Relaxed structures from a DFT study of SiH2Br2 adsorbed on Si/Ti-terminated C54-TiSi2(131) (axes a < b < c)

They can include metastable forms and reference structures, such as a clean host or a free molecule. Learned potentials proposed many of the starting structures, and made any amorphous part.

A slab (Br2H2Si49Ti24), relaxed in rev-vdW-DF2 with the first 36 atoms held:
77
Lattice="11.2998 0 0 -0.3276 9.7828 0 0 0 25" pbc="T T F"
Ti 2.534 0.134 6.02
Si -0.004 1.211 6
Si 8.731 2.317 6.04
Ti 6.192 3.394 6.02
Si 3.653 4.472 6
Si 1.088 5.578 6.04
Ti 9.849 6.655 6.02
Si 7.311 7.733 6
Si 4.746 8.839 6.04
Si 6.667 0.95 6.575
Si 4.103 2.057 6.615
Ti 1.564 3.134 6.596
Si 10.325 4.211 6.575
Si 7.76 5.317 6.615
Ti 5.221 6.395 6.596
Si 2.682 7.472 6.575
Si 0.117 8.578 6.615
Ti 8.879 9.656 6.596
Si 4.083 0.167 8.302
Si 1.518 1.274 8.342
Ti 10.279 2.351 8.322
Si 7.74 3.428 8.302
Si 5.175 4.535 8.342
Ti 2.636 5.612 8.322
Si 0.098 6.689 8.302
Si 8.832 7.796 8.342
Ti 6.294 8.873 8.322
Si 8.189 1.013 8.918
Ti 5.651 2.09 8.898
Si 3.112 3.168 8.878
Si 0.547 4.274 8.918
Ti 9.308 5.351 8.898
Si 6.769 6.428 8.878
Si 4.204 7.535 8.918
Ti 1.666 8.612 8.898
Si 10.427 9.69 8.878
Si 5.606 0.231 10.65
Si 0.506 2.386 10.628
Ti 10.363 7.841 10.634
Si 7.846 8.89 10.604
Ti 3.043 1.32 10.66
Si 9.243 3.518 10.689
Ti 6.698 4.591 10.674
Si 4.174 5.664 10.664
Si 1.64 6.771 10.675
Ti 9.725 1.03 11.198
Si 7.211 2.157 11.197
Ti 2.08 4.299 11.179
Si 10.887 5.403 11.181
Si 3.215 8.668 11.249
Si 0.941 0.006 11.275
Si 4.591 3.271 11.292
Si 8.28 6.504 11.278
Ti 5.759 7.563 11.255
Ti 7.177 0.262 12.838
Si 4.669 1.251 12.772
Si 0.615 7.81 12.788
Ti 10.776 3.53 12.883
Si 8.305 4.513 12.934
Si 1.97 2.464 12.967
Si 5.657 5.698 12.986
Si 9.337 8.976 12.967
Ti 3.147 6.877 13.059
Si 3.537 4.311 13.439
Ti 9.853 6.501 13.448
Si 11.237 1.067 13.507
Si 8.757 2.084 13.504
Si 1.063 5.38 13.481
Si 7.356 7.555 13.451
Ti 6.153 3.225 13.552
Ti 2.194 9.765 13.586
Si 4.815 8.806 13.768
H 2.877 0.991 15.28
Br 2.21 7.807 15.504
Si 4.263 0.281 15.613
Br 5.544 2.341 15.97
H 3.868 9.771 17.075

A slab (Br2H2Si49Ti24), relaxed in rev-vdW-DF2 with the first 36 atoms held:
77
Lattice="11.2998 0 0 -0.3276 9.7828 0 0 0 25" pbc="T T F"
Ti 2.534 0.134 6.02
Si -0.004 1.211 6
Si 8.731 2.317 6.04
Ti 6.192 3.394 6.02
Si 3.653 4.472 6
Si 1.088 5.578 6.04
Ti 9.849 6.655 6.02
Si 7.311 7.733 6
Si 4.746 8.839 6.04
Si 6.667 0.95 6.575
Si 4.103 2.057 6.615
Ti 1.564 3.134 6.596
Si 10.325 4.211 6.575
Si 7.76 5.317 6.615
Ti 5.221 6.395 6.596
Si 2.682 7.472 6.575
Si 0.117 8.578 6.615
Ti 8.879 9.656 6.596
Si 4.083 0.167 8.302
Si 1.518 1.274 8.342
Ti 10.279 2.351 8.322
Si 7.74 3.428 8.302
Si 5.175 4.535 8.342
Ti 2.636 5.612 8.322
Si 0.098 6.689 8.302
Si 8.832 7.796 8.342
Ti 6.294 8.873 8.322
Si 8.189 1.013 8.918
Ti 5.651 2.09 8.898
Si 3.112 3.168 8.878
Si 0.547 4.274 8.918
Ti 9.308 5.351 8.898
Si 6.769 6.428 8.878
Si 4.204 7.535 8.918
Ti 1.666 8.612 8.898
Si 10.427 9.69 8.878
Ti 3.042 1.337 10.632
Si 0.512 2.387 10.623
Si 4.178 5.656 10.615
Ti 10.379 7.836 10.649
Si 7.843 8.888 10.634
Si 5.59 0.257 10.694
Si 9.261 3.512 10.678
Ti 6.702 4.581 10.694
Si 1.604 6.775 10.681
Ti 9.719 1.035 11.2
Si 7.205 2.132 11.205
Si 4.599 3.262 11.239
Ti 2.087 4.311 11.203
Si 10.889 5.396 11.176
Si 8.311 6.478 11.213
Si 3.217 8.668 11.171
Ti 5.747 7.551 11.271
Si 0.627 9.78 11.274
Si 4.587 1.359 12.868
Si 1.992 2.479 12.934
Ti 10.807 3.548 12.895
Si 8.322 4.532 12.942
Ti 3.148 6.771 12.872
Si 0.693 7.809 12.891
Si 9.384 8.955 12.932
Ti 7.1 0.225 12.984
Si 5.637 5.704 12.99
Si 11.253 1.052 13.423
Ti 9.881 6.498 13.431
Si 7.426 7.465 13.435
Si 4.567 8.745 13.374
Si 8.818 2.114 13.472
Ti 6.176 3.251 13.512
Si 3.6 4.306 13.501
Si 1.118 5.377 13.544
Ti 2.5 0.039 13.613
H 6.915 8.7 14.398
Si 7.213 1.39 15.141
H 6.65 2.867 15.37
Br 2.559 0.261 15.991
Br 7.906 1.042 17.24
